Relaxed structures: amorphous Si89Y6Al5 oxynitride with 30% N

A learned potential made each cell by melting and quenching, and DFT then relaxed it at 0 K.

A cell of the glass, with its volume free (Al2N18O43Si32Y2), relaxed in r2SCAN+rVV10:
97
Lattice="10.7038 0 0 0 10.7038 0 0 0 10.7038" pbc="T T T"
O 4.134 1.437 0.018
Si 7.637 2.212 0.042
N 3.28 5.307 0.053
O 1.855 2.575 0.215
N 9.01 1.396 0.453
O 7.496 3.732 0.565
N 7.112 6.395 0.627
O 2.578 7.992 0.699
O 6.513 1.233 0.942
N 8.9 9.46 0.876
O 2.212 10.668 1.044
O 0.192 5.03 1.225
Si 9.825 8.131 1.194
Si 2.832 9.302 1.638
Si 3.719 4.934 1.656
O 4.443 9.476 1.763
O 4.663 3.69 2.237
O 4.457 6.295 2.216
Si 7.45 6.913 2.185
O 9.059 7.08 2.223
O 0.359 8.571 2.162
Y 8.078 0.249 2.335
O 6.783 8.407 2.33
O 2.362 4.558 2.441
Si 0.775 4.59 2.712
O 0.135 3.064 2.914
Si 5.464 9.089 2.938
O 10.494 0.17 3.318
N 2.354 9.241 3.395
Si 0.598 9.386 3.525
N 6.815 6.06 3.569
O 6.045 10.414 3.616
Si 5.116 6.321 3.735
O 1.958 1.259 3.801
Si 0.381 1.697 3.774
Si 4.86 3.585 3.868
N 0.84 5.728 4.085
N 4.75 8.012 4.132
O 6.406 3.331 4.168
O 7.985 1.333 4.396
O 4.307 2.169 4.6
N 4.305 5.089 4.567
Si 3.198 8.437 4.599
O 2.101 3.535 4.815
O 8.983 6.651 4.839
O 8.615 4.09 4.876
Si 7.824 5.559 4.901
N 0.197 8.512 4.935
Si 2.712 2.095 4.969
Si 7.679 2.782 5.008
Al 2.475 5.156 4.978
Si 10.556 6.769 5
O 10.537 1.973 5.265
Y 6.105 0.446 5.626
N 2.654 8.084 6.141
O 7.131 5.562 6.331
N 2.213 1.629 6.493
O 7.089 2.312 6.539
Si 0.913 8.369 6.51
Si 0.502 2.259 6.744
N 0.238 6.765 6.762
O 0.399 3.939 6.937
O 2.471 5.537 6.852
O 6.64 9.874 7.118
N 4.972 6.786 7.253
Si 3.394 6.95 7.346
O 5.402 4.005 7.429
O 4.747 1.504 7.477
Si 0.895 5.347 7.492
Si 5.996 5.535 7.504
O 0.795 9.536 7.548
Si 6.001 2.583 7.811
Si 3.106 1.738 7.924
N 10.565 1.454 7.989
Si 0.741 0.175 8.535
O 3.022 3.23 8.537
Si 6.973 9.689 8.676
O 2.69 7.228 8.812
N 2.39 0.594 8.999
N 6.627 5.557 9.094
O 7.15 8.161 9.14
O 8.339 10.445 9.064
O 0.931 5.168 9.231
N 6.545 2.127 9.35
O 5.72 10.251 9.609
Al 2.331 3.947 9.937
O 9.18 5.059 9.874
Si 6.327 7.04 9.929
O 0.126 10.307 9.931
Si 5.584 0.988 10.293
Si 3.332 6.993 10.331
O 4.845 7.537 10.264
Si 7.627 5.073 10.379
Si 9.301 10.608 10.387
Si 10.531 5.654 10.486
Si 2.53 1.126 10.634
O 10.448 7.255 10.646

A cell of the glass, with its volume free (Al2N18O43Si32Y2), relaxed in r2SCAN+rVV10:
97
Lattice="10.7624 0 0 0 10.7624 0 0 0 10.7624" pbc="T T T"
Si 8.643 3.115 0.04
N 1.912 8.066 0.052
N 8.155 9.612 0.135
O 5.128 1.802 0.227
O 7.828 6.547 0.233
Si 3.911 5.421 0.391
O 5.105 6.528 0.518
O 10.657 6.496 0.688
O 7.215 3.315 0.822
Si 9.188 5.822 0.764
O 10.441 10.635 0.833
O 9.776 2.374 0.98
Si 5.653 2.955 1.226
Si 1.387 6.898 1.256
N 4.467 4.129 1.372
O 5.924 10.348 1.372
O 2.217 10.691 1.383
N 2.605 5.689 1.511
Si 7.511 10.099 1.67
Si 10 1.032 1.887
O 8.927 5.433 2.332
N 8.322 0.785 2.387
Si 3.344 4.481 2.653
N 5.839 2.391 2.807
O 1.074 7.314 2.81
Si 2.307 0.027 2.946
O 7.503 9.062 2.937
O 2.464 3.105 2.975
O 0.082 3.851 3.102
N 0.522 1.142 3.211
Si 7.427 1.953 3.317
N 3.847 0.343 3.507
Si 9.452 4.516 3.543
Si 1.063 2.734 3.701
N 10.055 9.304 3.763
Si 4.89 1.517 3.939
N 8.311 3.27 4.031
Si 0.656 8.349 3.954
N 1.813 9.617 4.059
N 3.942 4.792 4.273
Si 8.483 9.116 4.259
O 6.505 1.047 4.502
O 6.981 5.53 4.656
Al 0.245 10.609 4.734
O 9.826 5.384 4.881
N 4.966 7.328 5.047
Y 4.001 9.335 5.075
O 8.382 10.476 5.216
O 4.115 2.212 5.265
O 1.073 2.663 5.34
Si 7.466 4.126 5.31
Si 6.547 6.921 5.404
N 7.911 7.98 5.359
Si 4.592 3.766 5.54
Si 3.941 6.063 5.481
O 0.506 7.85 5.517
O 6.153 3.325 5.672
Si 7.056 0.296 5.935
O 2.455 6.507 5.856
O 5.619 10.321 6.215
Si 9.711 5.242 6.523
O 0.409 10.601 6.475
O 8.35 4.352 6.643
Si 1.734 7.754 6.592
O 2.757 8.973 6.726
N 4.389 4.955 6.769
Si 0.457 2.792 6.863
O 9.751 2.141 6.99
O 6.771 6.755 7.049
O 0.227 4.399 7.118
Si 8.144 7.65 7.06
N 7.336 1.223 7.241
O 9.435 6.655 7.28
O 1.311 1.802 7.896
Si 0.56 0.292 8.019
Y 5.148 1.06 7.954
Si 8.721 1.504 8.119
O 1.194 7.407 8.094
O 8.069 8.892 8.109
O 4.876 3.056 8.435
Si 4.768 4.646 8.459
N 9.817 0.328 8.876
O 1.466 9.985 9.062
O 6.112 5.326 9.189
O 8.364 2.461 9.379
Si 0.988 8.298 9.403
N 6.34 10.733 9.416
Si 7.159 9.301 9.452
O 3.608 5.141 9.566
O 6.219 8.004 9.597
O 10.22 8.592 9.758
O 3.946 10.464 10.106
Si 6.366 6.545 10.254
Si 9.667 10.042 10.273
O 9.316 4.546 10.551
Si 5.345 0.215 10.737
Al 2.496 9.832 10.715

A cell of the glass, with its volume free (Al2N20O44Si34Y2), relaxed in r2SCAN+rVV10:
102
Lattice="11.054 0 0 0 11.054 0 0 0 11.054" pbc="T T T"
N 2.169 1.3 0.034
O 5.192 6.488 0.022
N 2.765 9.279 0.125
Si 0.467 1.191 0.353
Si 10.19 9.376 0.482
O 4.357 2.821 0.657
Si 7.989 4.677 0.793
O 2.62 6.666 0.823
N 10.991 7.815 0.794
O 0.017 10.738 0.888
O 9.64 5.036 1.149
O 0.089 2.569 1.174
O 7.915 3.04 1.157
Si 4.163 6.887 1.165
O 4.324 0.197 1.265
Si 3.411 1.602 1.277
O 8.808 9.371 1.329
Si 3.635 9.791 1.405
Si 10.572 6.477 1.805
N 4.672 8.419 1.798
O 6.988 5.29 1.948
Si 10.661 3.88 1.982
N 0.645 5.218 2.336
O 8.638 0.632 2.426
O 4.334 5.75 2.414
Si 8.263 2.235 2.561
N 2.793 1.983 2.701
O 2.592 9.811 2.676
Si 8.324 10.102 2.687
O 6.721 9.818 2.917
O 9.539 6.945 2.953
N 9.553 3.247 3.142
Si 5.88 5.602 3.06
Si 5.704 8.597 3.114
Al 2.237 5.513 3.265
O 7.136 2.114 3.744
N 6.238 7.13 3.793
Si 2.778 8.85 3.931
O 9.016 9.326 3.945
N 2.317 7.182 4.016
Si 2.101 2.249 4.095
O 5.761 4.439 4.146
O 0.494 1.876 4.16
O 4.496 9.088 4.287
Si 9.435 7.774 4.373
O 2.361 4.106 4.454
Si 10.257 2.747 4.604
O 10.889 7.856 4.992
Si 7.521 1.804 5.314
O 9.137 1.92 5.41
Si 6.898 7.18 5.414
Si 1.365 7.757 5.374
N 2.047 9.315 5.359
O 10.789 3.978 5.504
N 8.525 6.974 5.544
N 2.629 1.924 5.675
O 7.25 0.295 5.816
Si 5.795 4.272 5.758
Si 4.807 8.942 5.934
O 6.768 3.021 6.13
Si 2.777 3.551 6.06
N 6.473 8.759 6.078
O 4.307 4.008 6.34
N 6.162 5.849 6.372
O 4.194 7.58 6.535
Y 2.068 0.018 6.704
O 4.293 10.269 6.669
O 1.436 6.963 6.778
Si 7.216 10.156 6.978
Si 11.037 4 7.117
N 1.739 4.173 7.292
Si 4.978 6.511 7.508
O 8.624 9.467 7.474
O 10.481 2.575 7.696
O 10.12 5.159 7.724
Y 8.563 6.478 7.836
N 10.983 10.808 7.804
O 10.394 7.902 8.101
O 3.726 5.816 8.236
Si 0.877 7.294 8.255
Si 4.866 10.287 8.309
N 6.414 10.711 8.313
O 1.608 1.639 8.447
Si 10 9.566 8.351
Si 11.038 1.287 8.496
Si 2.376 5.001 8.656
O 6.15 6.691 8.686
O 4.47 8.767 8.93
N 3.302 10.831 8.875
O 4.086 2.153 9.216
O 1.136 5.942 9.159
N 1.651 8.394 9.196
Si 2.775 1.243 9.504
Si 3.015 9.269 9.546
O 5.477 4.293 9.736
O 2.819 4.205 9.997
Si 6.18 5.733 10.045
O 9.771 9.518 9.967
O 10.633 1.381 10.053
Si 4.238 3.416 10.218
N 7.774 5.452 10.391
Al 1.605 7.844 11.052

A cell of the glass, with its volume free (AlN18O43Si32Y3), relaxed in r2SCAN+rVV10:
97
Lattice="10.7825 0 0 0 10.7825 0 0 0 10.7825" pbc="T T T"
Y 6.833 2.195 0.124
Si 4.837 4.508 0.4
O 4.181 9.245 0.462
Si 10.028 0.348 0.667
O 1.923 8.227 0.685
Si 2.663 9.685 0.724
Si 5.366 10.308 0.735
Si 1.844 4.785 0.913
N 8.726 10.129 0.878
O 1.108 3.337 1.072
O 3.413 4.548 1.137
N 10.133 7.517 1.192
O 4.614 0.774 1.505
O 6.063 4.317 1.546
O 6.303 9.4 1.709
Si 0.941 7.57 1.785
O 7.85 2.077 2.065
O 8.238 5.744 2.066
N 1.372 5.892 2.132
O 2.083 10.341 2.086
N 10.469 1.186 2.172
Si 7.809 9.721 2.172
Si 0.967 2.408 2.403
Si 9.137 7.063 2.446
Si 6.867 5.117 2.678
O 2.456 1.892 2.838
Si 3.936 1.135 2.949
Si 8.892 1.387 3.099
N 8.346 8.364 3.163
O 5.992 6.347 3.251
N 1.151 8.48 3.431
O 4.981 2.155 3.586
N 0.495 3.594 3.615
Si 0.773 5.256 3.582
N 7.818 10.759 3.609
O 10.157 6.489 3.686
Si 2.098 9.936 3.7
N 3.788 10.421 3.903
O 7.294 4.231 4.038
Si 7.702 9.268 4.502
N 9.056 2.147 4.574
Si 0.433 7.511 4.628
Si 6.248 6.988 4.721
O 6.21 8.594 4.689
Y 6.565 2.092 4.857
N 1.342 6.122 4.935
Si 10.352 3.087 5.012
O 7.691 6.375 5.33
O 9.748 4.594 5.433
Si 8.156 4.82 5.366
N 1.875 10.672 5.403
Si 3.64 10.628 5.609
O 5.14 6.397 5.689
O 10.558 8.12 5.924
O 8.174 9.171 6.026
O 10.124 10.698 6.032
O 4.609 1.035 6.127
O 5.267 3.569 6.118
O 3.23 4.845 6.124
N 0.658 2.429 6.194
Si 0.706 0.699 6.399
Si 2.046 5.875 6.436
Si 4.77 5.052 6.493
O 7.67 3.95 6.638
Si 9.654 9.28 6.652
O 3.955 9.432 6.668
O 2.597 7.253 7.014
Al 4.643 2.342 7.31
Si 1.481 3.249 7.523
N 1.175 4.99 7.546
O 2.982 2.678 7.76
Si 3.364 8.431 7.786
O 8.931 1.939 7.867
O 6.306 2.093 7.933
Si 7.659 2.971 7.973
O 5.205 5.383 8.018
N 0.654 0.663 8.177
O 9.687 9.048 8.21
O 2.118 9.142 8.582
O 4.615 7.855 8.664
Si 10.252 1.824 8.834
N 0.403 3.203 8.929
Si 0.419 4.901 9.062
Si 5.543 6.572 9.113
O 9.787 5.787 9.233
Si 8.186 5.442 9.306
N 7.268 6.814 9.304
Si 1.325 10.373 9.291
N 7.818 3.861 9.394
Y 9.086 8.442 10.127
O 9.647 1.477 10.312
O 5.049 3.232 10.279
O 1.388 5.405 10.265
O 2.413 0.088 10.391
O 6.203 0.207 10.358
O 0.128 10.062 10.44
O 5.004 5.982 10.522

A cell of the glass, with its volume free (Al2N18O43Si32Y2), relaxed in r2SCAN+rVV10:
97
Lattice="10.7659 0 0 0 10.7659 0 0 0 10.7659" pbc="T T T"
N 4.238 5.756 0.073
N 7.499 10.292 0.105
O 10.459 3.021 0.399
O 3.83 3.076 0.515
N 5.762 7.997 0.539
Si 7.412 8.616 0.458
O 1.829 6.85 0.589
Si 0.449 1.538 0.739
Si 6.642 0.789 0.851
O 2.052 1.731 0.969
O 7.864 1.927 1.029
O 6.091 3.873 1.039
O 8.663 4.648 0.955
Si 7.129 5.104 1.004
O 10.667 0.126 1.447
Si 2.965 5.912 1.364
Si 2.713 2.995 1.77
N 2.067 4.54 1.84
O 8.269 8.207 1.775
Si 5.438 7.346 2.079
O 6.632 6.094 2.19
N 6.477 0.752 2.593
O 0.284 2.138 2.624
N 3.978 6.615 2.601
Si 7.881 1.811 2.69
Y 10.53 4.336 2.677
Si 10.505 0.621 3.017
O 9.304 6.093 3.013
O 5.722 8.565 3.1
O 3.289 2.489 3.187
O 8.157 3.28 3.328
Si 8.727 7.58 3.265
O 8.949 0.784 3.38
O 4.046 10.702 3.697
O 9.801 8.644 3.895
Si 5.675 0.194 3.993
Si 3.737 1.436 4.319
O 5.332 4.881 4.35
Si 4.266 6.083 4.281
Y 7.41 5.075 4.396
N 7.557 7.304 4.449
N 0.574 10.622 4.372
O 1.292 7.679 4.555
Si 6.177 8.217 4.666
O 5.304 1.624 4.799
N 0.247 4.974 4.807
O 2.832 5.569 4.798
Si 0.293 8.942 4.872
Si 1.369 6.162 5.134
O 0.042 2.367 5.221
N 6.35 9.89 5.193
N 4.886 7.324 5.353
Si 0.942 1.047 5.554
N 2.612 1.417 5.627
Si 0.13 3.797 5.983
O 8.843 10.546 6.199
N 0.279 8.957 6.646
Si 7.36 9.942 6.555
O 9.395 4.008 6.712
O 4.365 2.946 6.803
O 1.4 6.237 6.799
Si 2.855 2.428 6.951
N 1.641 3.65 7.031
O 7.532 8.365 6.957
Al 4.426 7.203 7.113
N 0.489 0.804 7.206
O 6.725 4.24 7.166
Si 10.087 10.298 7.218
O 3.966 5.333 7.39
O 2.984 8.039 7.508
Si 2.263 5.138 7.61
Si 5.149 4.061 7.665
Si 8.276 4.519 7.777
O 8.297 6.116 7.884
Si 1.497 8.51 7.883
O 7.001 10.564 8.057
Si 7.366 7.405 8.263
O 2.843 1.591 8.518
N 5.665 7.121 8.475
Si 1.371 0.638 8.662
O 1.836 9.883 8.746
O 9.496 10.246 8.723
O 0.747 7.607 9.026
N 5.041 3.487 9.218
O 8.671 3.797 9.18
O 2.054 5.337 9.182
Si 7.982 9.972 9.274
N 7.945 8.263 9.602
O 0.538 1.128 9.899
Al 4.186 1.948 9.861
Si 1.075 6.373 9.994
Si 5.453 6.784 10.131
O 10.499 5.49 10.238
O 6.798 5.766 10.313
Si 9.591 4.172 10.458
O 5.321 0.981 10.699
Si 4.902 4.2 10.736

A cell of the glass, with its volume free (Al2N20O44Si34Y2), relaxed in r2SCAN+rVV10:
102
Lattice="11.1464 0 0 0 11.1464 0 0 0 11.1464" pbc="T T T"
Al 0.219 4.418 0.238
O 9.09 1.338 0.297
O 9.926 5.385 0.272
Si 8.344 5.143 0.433
O 0.399 10.642 0.491
O 1.429 8.235 0.553
O 8.034 3.627 0.951
N 3.432 3.493 1.197
Si 5.763 9.268 1.31
Si 0.765 9.404 1.447
O 7.664 6.106 1.54
Si 8.563 2.255 1.566
O 4.171 8.817 1.617
O 5.786 10.86 1.774
N 0.787 4.311 2.026
Si 2.441 4.215 2.197
O 10.499 9.049 2.194
O 6.682 8.372 2.364
O 9.87 2.651 2.584
O 1.813 9.805 2.604
N 7.603 1.552 2.73
O 5.152 6.317 2.677
Si 6.747 6.77 2.656
Si 3.247 9.079 2.878
Si 6.236 0.638 3.009
Si 10.806 3.903 3.236
O 2.99 4.976 3.486
O 9.731 5.133 3.505
N 2.858 7.59 3.678
O 5.001 1.46 3.784
Si 4.008 6.212 3.808
Si 10.219 9.159 3.753
O 4.01 10.066 3.881
O 6.663 10.702 4.2
N 7.259 6.228 4.254
O 8.908 8.452 4.417
Y 8.958 1.749 4.506
O 10.246 10.66 4.468
N 0.179 3.225 4.71
Si 8.668 5.353 4.739
N 0.117 8.194 4.743
Si 1.603 7.501 4.778
Si 5.335 9.95 4.809
O 5.638 8.409 4.966
Si 4.338 1.351 5.283
N 2.619 1.43 5.401
N 4.643 6.053 5.388
Si 6.122 6.912 5.41
Si 1.629 2.891 5.53
O 8.588 3.864 5.464
Si 9.781 7.863 5.718
O 2.591 4.05 5.936
O 9.485 6.279 5.91
O 1.833 6.576 5.991
N 4.819 10.976 6.072
O 4.989 2.541 6.203
Si 10.42 10.631 6.173
Al 3.222 5.544 6.469
O 0.863 10.689 6.502
N 9.621 0.913 6.552
O 7.003 7.323 6.693
Si 1.801 0.825 6.8
N 9.797 9.126 6.907
O 0.925 2.233 6.966
Y 10.236 3.541 7.097
N 6.98 1.078 7.212
Si 5.914 2.434 7.539
Si 5.736 10.977 7.5
Si 8.525 0.907 7.826
O 0.301 4.858 8.147
O 2.552 0.587 8.177
N 3.026 5.75 8.24
Si 6.591 7.893 8.183
N 5.673 9.426 8.241
N 6.351 3.733 8.339
O 5.02 1.108 8.44
Si 9.146 9.207 8.545
O 8.47 10.679 8.662
O 9.058 2.17 8.809
N 5.727 6.588 8.77
O 8.091 8.048 8.794
Si 1.511 5.55 8.916
Si 3.622 0.945 9.32
Si 4.15 6.423 9.334
Si 6.153 4.986 9.389
O 10.906 0.617 9.471
O 1.053 6.994 9.517
O 1.509 9.641 9.479
N 3.611 8 9.847
O 10.197 9.208 9.767
O 3.359 2.399 9.925
Si 4.835 9.32 9.884
Si 1.95 8.204 10.119
Si 0.177 10.333 10.061
O 3.951 10.742 10.131
Si 9.987 1.793 10.16
O 7.539 5.263 10.197
N 4.594 4.983 10.258
O 1.825 4.665 10.39
O 10.921 2.991 10.539
Si 3.412 3.847 10.742
N 6.089 9.05 10.881
